Relaxed structures: CrRuP

Biaxial strain was applied to CrRuP in the (001) plane. Positive strain is tensile. Indices refer to the conventional cell of the ordered crystal (Pnma). The atoms and the rest of the lattice relaxed, so that the only stress is the imposed one.

CrRuP (Pnma), spin-polarized, relaxed in PBEsol (VASP):
{"group": "Pnma", "cell": {"a": 6.008, "b": 3.72, "c": 6.826}, "sites": [["Cr", "4c", 0.0255, 0.25, 0.828], ["P", "4c", 0.2374, 0.75, 0.6206], ["Ru", "4c", 0.1481, 0.25, 0.4356]]}

CrRuP (Pnma), +0.8% biaxial strain in the (001) plane, spin-polarized, relaxed in r2SCAN (VASP):
{"group": "Pnma", "cell": {"a": 6.225, "b": 3.804, "c": 6.855}, "sites": [["Cr", "4c", 0.0263, 0.25, 0.8276], ["P", "4c", 0.2257, 0.75, 0.6218], ["Ru", "4c", 0.1475, 0.25, 0.4357]]}

CrRuP (Pnma), +0.8% biaxial strain in the (001) plane, spin-polarized, relaxed in PBEsol (VASP):
{"group": "Pnma", "cell": {"a": 6.056, "b": 3.749, "c": 6.792}, "sites": [["Cr", "4c", 0.0254, 0.25, 0.8285], ["P", "4c", 0.2361, 0.75, 0.6199], ["Ru", "4c", 0.1474, 0.25, 0.4359]]}

CrRuP (Pnma), +1.6% biaxial strain in the (001) plane, spin-polarized, relaxed in r2SCAN (VASP):
{"group": "Pnma", "cell": {"a": 6.275, "b": 3.834, "c": 6.823}, "sites": [["Cr", "4c", 0.0262, 0.25, 0.8282], ["P", "4c", 0.2245, 0.75, 0.6211], ["Ru", "4c", 0.1467, 0.25, 0.4358]]}

CrRuP (Pnma), +1.6% biaxial strain in the (001) plane, spin-polarized, relaxed in PBEsol (VASP):
{"group": "Pnma", "cell": {"a": 6.104, "b": 3.779, "c": 6.759}, "sites": [["Cr", "4c", 0.0254, 0.25, 0.8289], ["P", "4c", 0.2348, 0.75, 0.6192], ["Ru", "4c", 0.1467, 0.25, 0.4362]]}

CrRuP (Pnma), +2.4% biaxial strain in the (001) plane, spin-polarized, relaxed in r2SCAN (VASP):
{"group": "Pnma", "cell": {"a": 6.324, "b": 3.864, "c": 6.791}, "sites": [["Cr", "4c", 0.0262, 0.25, 0.8287], ["P", "4c", 0.2231, 0.75, 0.6205], ["Ru", "4c", 0.1459, 0.25, 0.4359]]}

CrRuP (Pnma), +2.4% biaxial strain in the (001) plane, spin-polarized, relaxed in PBEsol (VASP):
{"group": "Pnma", "cell": {"a": 6.152, "b": 3.809, "c": 6.726}, "sites": [["Cr", "4c", 0.0254, 0.25, 0.3294], ["P", "4c", 0.2333, 0.75, 0.1185], ["Ru", "4c", 0.1461, 0.25, 0.9364]]}

CrRuP (Pnma), +2.4% biaxial strain in the (001) plane, other dimensions held, spin-polarized, relaxed in r2SCAN (VASP):
{"group": "Pnma", "cell": {"a": 6.324, "b": 3.864, "c": 6.889}, "sites": [["Cr", "4c", 0.0269, 0.25, 0.8278], ["P", "4c", 0.2229, 0.75, 0.6214], ["Ru", "4c", 0.1463, 0.25, 0.4356]]}

CrRuP (Pnma), +2.4% biaxial strain in the (001) plane, other dimensions held, spin-polarized, relaxed in PBEsol (VASP):
{"group": "Pnma", "cell": {"a": 6.152, "b": 3.809, "c": 6.826}, "sites": [["Cr", "4c", 0.0261, 0.25, 0.8284], ["P", "4c", 0.2328, 0.75, 0.6196], ["Ru", "4c", 0.1467, 0.25, 0.4359]]}
